Relaxed crystal structures

LiCd4TeSe3 (R3m), no spin, relaxed in r2SCAN+rVV10:
{"group": "R3m", "cell": {"a": 9.087, "c": 10.591}, "sites": [["Li", "3a", 0, 0, 0], ["Cd", "3a", 0, 0, 0.4362], ["Cd", "9b", 0.1674, 0.8326, 0.8324], ["Te", "3a", 0, 0, 0.7295], ["Se", "9b", 0.1581, 0.8419, 0.0852]]}
